Relaxed crystal structures

Cs2LiPO4 (Cmc21), relaxed in HSE06:
{"group": "Cmc2_1", "cell": {"a": 5.828, "b": 12.296, "c": 8.094}, "sites": [["Cs", "4a", 0, 0.0788, 0], ["Cs", "4a", 0, 0.3959, 0.1332], ["Li", "4a", 0, 0.2104, 0.4093], ["P", "4a", 0, 0.2944, 0.6946], ["O", "4a", 0, 0.1716, 0.6488], ["O", "4a", 0, 0.3566, 0.528], ["O", "8b", 0.2172, 0.3229, 0.7946]]}

CsLiF2 (C2/c), relaxed in HSE06:
{"group": "C2/c", "cell": {"a": 6.044, "b": 11.831, "c": 8.15, "beta": 86.57}, "sites": [["Cs", "8f", 0.2399, 0.4076, 0.5675], ["Li", "8f", 0.2468, 0.2985, 0.1385], ["F", "8f", 0.2259, 0.1443, 0.0764], ["F", "4e", 0, 0.3608, 0.25], ["F", "4e", 0, 0.8197, 0.25]]}

CsF (Fm-3m), relaxed in HSE06:
{"group": "Fm-3m", "cell": {"a": 6.073}, "sites": [["Cs", "4a", 0, 0, 0], ["F", "4b", 0.5, 0.5, 0.5]]}

CsF (Fm-3m), relaxed in PBE0:
{"group": "Fm-3m", "cell": {"a": 6.066}, "sites": [["Cs", "4a", 0, 0, 0], ["F", "4b", 0.5, 0.5, 0.5]]}

CsLi4F5 (F-43m), relaxed in HSE06:
{"group": "F-43m", "cell": {"a": 8.178}, "sites": [["Cs", "4b", 0.5, 0.5, 0.5], ["Li", "16e", 0.1085, 0.1085, 0.1085], ["F", "16e", 0.8841, 0.8841, 0.8841], ["F", "4c", 0.25, 0.25, 0.25]]}

RbLi4F5 (F-43m), relaxed in HSE06:
{"group": "F-43m", "cell": {"a": 8.067}, "sites": [["Rb", "4b", 0.5, 0.5, 0.5], ["Li", "16e", 0.1094, 0.1094, 0.1094], ["F", "16e", 0.8828, 0.8828, 0.8828], ["F", "4c", 0.25, 0.25, 0.25]]}

CsLiF2 (Fd-3m), relaxed in HSE06:
{"group": "Fd-3m", "origin": 2, "cell": {"a": 8.339}, "sites": [["Cs", "8b", 0.375, 0.375, 0.375], ["Li", "8a", 0.125, 0.125, 0.125], ["F", "16c", 0, 0, 0]]}

CsK3F4 (I4132), relaxed in HSE06:
{"group": "I4_132", "cell": {"a": 11.133}, "sites": [["Cs", "8a", 0.125, 0.125, 0.125], ["K", "24h", 0.125, 0.3808, 0.8692], ["F", "8b", 0.875, 0.875, 0.875], ["F", "24g", 0.125, 0.1382, 0.3882]]}

CsF (Pm-3m), relaxed in HSE06:
{"group": "Pm-3m", "cell": {"a": 3.67}, "sites": [["Cs", "1a", 0, 0, 0], ["F", "1b", 0.5, 0.5, 0.5]]}

CsK3F4 (I-43m), relaxed in HSE06:
{"group": "I-43m", "cell": {"a": 11.127}, "sites": [["Cs", "8c", 0.1282, 0.1282, 0.1282], ["K", "24g", 0.1252, 0.1252, 0.6203], ["F", "8c", 0.8592, 0.8592, 0.8592], ["F", "24g", 0.124, 0.124, 0.3864]]}

Cs6K20NaF27 (Fm-3m), relaxed in HSE06:
{"group": "Fm-3m", "cell": {"a": 16.539}, "sites": [["Na", "4a", 0, 0, 0], ["Cs", "24e", 0.325, 0, 0], ["K", "48h", 0, 0.1635, 0.1635], ["K", "32f", 0.3304, 0.3304, 0.3304], ["F", "4b", 0.5, 0.5, 0.5], ["F", "24e", 0.1495, 0, 0], ["F", "32f", 0.1672, 0.1672, 0.1672], ["F", "48i", 0.5, 0.3246, 0.3246]]}

CsK3F4 (R-3m), relaxed in HSE06:
{"group": "R-3m", "cell": {"a": 3.916, "c": 38.559}, "sites": [["Cs", "3a", 0, 0, 0], ["K", "3b", 0, 0, 0.5], ["K", "6c", 0, 0, 0.2449], ["F", "6c", 0, 0, 0.1276], ["F", "6c", 0, 0, 0.3826]]}

CsKF2 (Fd-3m), relaxed in HSE06:
{"group": "Fd-3m", "origin": 2, "cell": {"a": 11.448}, "sites": [["Cs", "16c", 0, 0, 0], ["K", "16d", 0.5, 0.5, 0.5], ["F", "32e", 0.2592, 0.2592, 0.2592]]}

CsK3F4 (C2/m), relaxed in HSE06:
{"group": "C2/m", "cell": {"a": 13.002, "b": 3.921, "c": 6.85, "beta": 100.11}, "sites": [["Cs", "2a", 0, 0, 0], ["K", "2d", 0, 0.5, 0.5], ["K", "4i", 0.2505, 0, 0.743], ["F", "4i", 0.126, 0, 0.3937], ["F", "4i", 0.6379, 0, 0.859]]}
